Relaxed structures: P-6m2 MoP(0001) on P63/mmc Co(0001)

4 cells of MoP(0001) on 7 of Co(0001), with [2-1-10] along [5-4-10]; the film is strained by +1.0% and +1.0% in the plane and −0.5% along its normal. The learned potential PET-MAD placed the film on the substrate, for up to three pairs of terminations. DFT then relaxed up to 6 Å on each side of the interface, with the rest of the substrate held and the rest of the film rigid, and the same atoms of each slab alone.

The interface (42 Co, 16 Mo and 16 P atoms), relaxed in r2SCAN+rVV10:
74
Lattice="-1.2331 6.4075 0 -4.9325 -4.2717 0 0 0 38.4" pbc="T T F"
Co -4.933 -2.848 7.646
Co -3.699 -0.712 7.646
Co -1.233 -0.712 7.646
Co -4.933 1.424 7.646
Co -2.466 1.424 7.646
Co -3.699 3.56 7.646
Co -1.233 3.56 7.646
Co -4.933 -1.424 9.648
Co -2.466 -1.424 9.648
Co -3.699 0.712 9.648
Co -1.233 0.712 9.648
Co -4.933 2.848 9.648
Co -2.466 2.848 9.648
Co -1.233 4.984 9.648
Co -4.933 -2.848 11.649
Co -3.699 -0.712 11.649
Co -1.233 -0.712 11.649
Co -4.933 1.424 11.649
Co -2.466 1.424 11.649
Co -3.699 3.56 11.649
Co -1.233 3.56 11.649
Co -4.933 -1.42 13.607
Co -2.465 -1.424 13.606
Co -3.707 0.708 13.617
Co -1.228 0.711 13.607
Co -4.923 2.841 13.617
Co -2.468 2.845 13.607
Co -1.23 4.993 13.618
Co -4.912 -2.834 15.616
Co -2.468 1.401 15.615
Co -1.255 3.574 15.617
Co -3.693 -0.721 15.676
Co -1.247 -0.712 15.675
Co -4.933 1.426 15.739
Co -3.696 3.574 15.674
Co -5.003 -1.351 17.559
Co -1.139 0.741 17.553
Co -2.495 2.754 17.552
Co -2.465 -1.425 17.688
Co -3.66 0.676 17.703
Co -4.921 2.899 17.704
Co -1.281 4.975 17.706
Mo -4.128 -1.793 19.789
Mo -1.934 0.206 19.789
Mo -4.919 1.422 19.774
Mo -2.531 3.717 19.788
P -5.524 -0.384 21.25
P -4.947 -3.558 21.253
P -3.052 1.803 21.251
P -2.453 -1.425 21.423
Mo -4.33 -1.794 22.91
Mo -1.836 0.383 22.91
Mo -4.921 1.418 22.89
Mo -2.425 3.544 22.91
P -4.917 -3.57 24.477
P -2.453 -1.425 24.48
P -5.528 -0.351 24.479
P -3.079 1.781 24.476
Mo -4.303 -1.781 26.052
Mo -1.836 0.354 26.052
Mo -4.919 1.422 26.052
Mo -2.453 3.558 26.052
P -4.919 -3.563 27.635
P -2.453 -1.427 27.635
P -5.536 -0.359 27.635
P -3.07 1.776 27.635
Mo -4.3 -1.783 29.22
Mo -1.834 0.353 29.22
Mo -4.917 1.421 29.22
Mo -2.45 3.557 29.22
P -4.916 -3.562 30.789
P -2.45 -1.426 30.789
P -5.533 -0.358 30.789
P -3.066 1.778 30.789

The strained slab of P-6m2 MoP(0001) alone (16 Mo and 16 P atoms), relaxed in r2SCAN+rVV10:
32
Lattice="-1.2331 6.4075 0 -4.9325 -4.2717 0 0 0 24" pbc="T T F"
Mo -4.301 -1.78 6.552
Mo -1.834 0.355 6.552
Mo -4.917 1.423 6.552
Mo -2.451 3.559 6.552
P -4.917 -3.559 7.933
P -2.451 -1.424 7.933
P -5.534 -0.356 7.933
P -3.067 1.78 7.933
Mo -4.302 -1.784 9.6
Mo -1.836 0.352 9.6
Mo -4.918 1.42 9.6
Mo -2.452 3.556 9.6
P -4.918 -3.563 11.163
P -2.452 -1.427 11.163
P -5.535 -0.359 11.163
P -3.068 1.777 11.163
Mo -4.302 -1.783 12.752
Mo -1.835 0.353 12.752
Mo -4.918 1.421 12.752
Mo -2.452 3.556 12.752
P -4.918 -3.565 14.335
P -2.452 -1.429 14.335
P -5.535 -0.361 14.335
P -3.069 1.775 14.335
Mo -4.299 -1.785 15.92
Mo -1.833 0.351 15.92
Mo -4.916 1.419 15.92
Mo -2.45 3.555 15.92
P -4.915 -3.563 17.489
P -2.449 -1.428 17.489
P -5.532 -0.36 17.489
P -3.065 1.776 17.489

The interface (42 Co, 16 Mo and 16 P atoms), relaxed in r2SCAN+rVV10:
74
Lattice="-1.2331 6.4075 0 -4.9325 -4.2717 0 0 0 35.84" pbc="T T F"
Co -4.933 -2.848 6.521
Co -3.699 -0.712 6.521
Co -1.233 -0.712 6.521
Co -4.933 1.424 6.521
Co -2.466 1.424 6.521
Co -3.699 3.56 6.521
Co -1.233 3.56 6.521
Co -4.933 -1.424 8.522
Co -2.466 -1.424 8.522
Co -3.699 0.712 8.522
Co -1.233 0.712 8.522
Co -4.933 2.848 8.522
Co -2.466 2.848 8.522
Co -1.233 4.984 8.522
Co -4.933 -2.848 10.524
Co -3.699 -0.712 10.524
Co -1.233 -0.712 10.524
Co -4.933 1.424 10.524
Co -2.466 1.424 10.524
Co -3.699 3.56 10.524
Co -1.233 3.56 10.524
Co -4.93 -1.425 12.483
Co -2.453 -1.422 12.489
Co -3.707 0.716 12.486
Co -1.235 0.702 12.489
Co -2.464 2.836 12.486
Co -4.921 2.853 12.486
Co -1.238 4.991 12.488
Co -4.946 -2.868 14.509
Co -3.679 -0.707 14.509
Co -4.952 1.407 14.542
Co -2.445 1.423 14.542
Co -3.712 3.586 14.543
Co -1.25 3.58 14.506
Co -1.238 -0.71 14.642
Co -4.935 -1.423 16.336
Co -3.677 0.728 16.444
Co -4.935 2.822 16.445
Co -2.489 2.865 16.441
Co -2.541 -1.383 16.619
Co -1.164 0.755 16.613
Co -1.234 4.905 16.603
P -2.521 0.661 18.396
P -5.55 1.834 18.395
P -3.023 3.872 18.396
P -4.932 -1.438 18.454
Mo -3.057 -1.113 19.964
Mo -0.653 1.049 19.964
Mo -3.699 2.123 19.977
Mo -1.217 4.297 19.965
P -4.931 -1.438 21.532
P -2.479 0.688 21.552
P -5.549 1.782 21.553
P -3.066 3.894 21.553
Mo -3.083 -1.085 23.116
Mo -0.619 1.061 23.116
Mo -3.698 2.123 23.12
Mo -1.224 4.261 23.117
P -4.931 -1.436 24.708
P -2.465 0.7 24.708
P -5.548 1.767 24.708
P -3.081 3.903 24.708
Mo -3.081 -1.08 26.278
Mo -0.614 1.056 26.278
Mo -3.697 2.124 26.278
Mo -1.231 4.26 26.278
P -4.928 -1.433 27.938
P -2.462 0.702 27.938
P -5.544 1.77 27.938
P -3.078 3.906 27.938
Mo -3.077 -1.079 29.352
Mo -0.611 1.057 29.352
Mo -3.694 2.125 29.352
Mo -1.228 4.261 29.352

The strained slab of P-6m2 MoP(0001) alone (16 Mo and 16 P atoms), relaxed in r2SCAN+rVV10:
32
Lattice="-1.2331 6.4075 0 -4.9325 -4.2717 0 0 0 24" pbc="T T F"
P -4.932 -1.436 6.529
P -2.466 0.7 6.529
P -5.548 1.768 6.529
P -3.082 3.903 6.529
Mo -3.082 -1.081 8.073
Mo -0.616 1.055 8.072
Mo -3.699 2.123 8.072
Mo -1.233 4.259 8.073
P -4.933 -1.438 9.694
P -2.466 0.698 9.694
P -5.549 1.766 9.694
P -3.083 3.901 9.694
Mo -3.082 -1.08 11.255
Mo -0.616 1.056 11.255
Mo -3.699 2.123 11.255
Mo -1.233 4.259 11.255
P -4.932 -1.436 12.844
P -2.466 0.7 12.844
P -5.549 1.768 12.844
P -3.082 3.904 12.844
Mo -3.082 -1.079 14.414
Mo -0.615 1.056 14.414
Mo -3.698 2.124 14.414
Mo -1.232 4.26 14.414
P -4.929 -1.433 16.073
P -2.463 0.703 16.073
P -5.545 1.771 16.073
P -3.079 3.907 16.073
Mo -3.078 -1.078 17.488
Mo -0.612 1.058 17.488
Mo -3.695 2.126 17.488
Mo -1.229 4.262 17.488
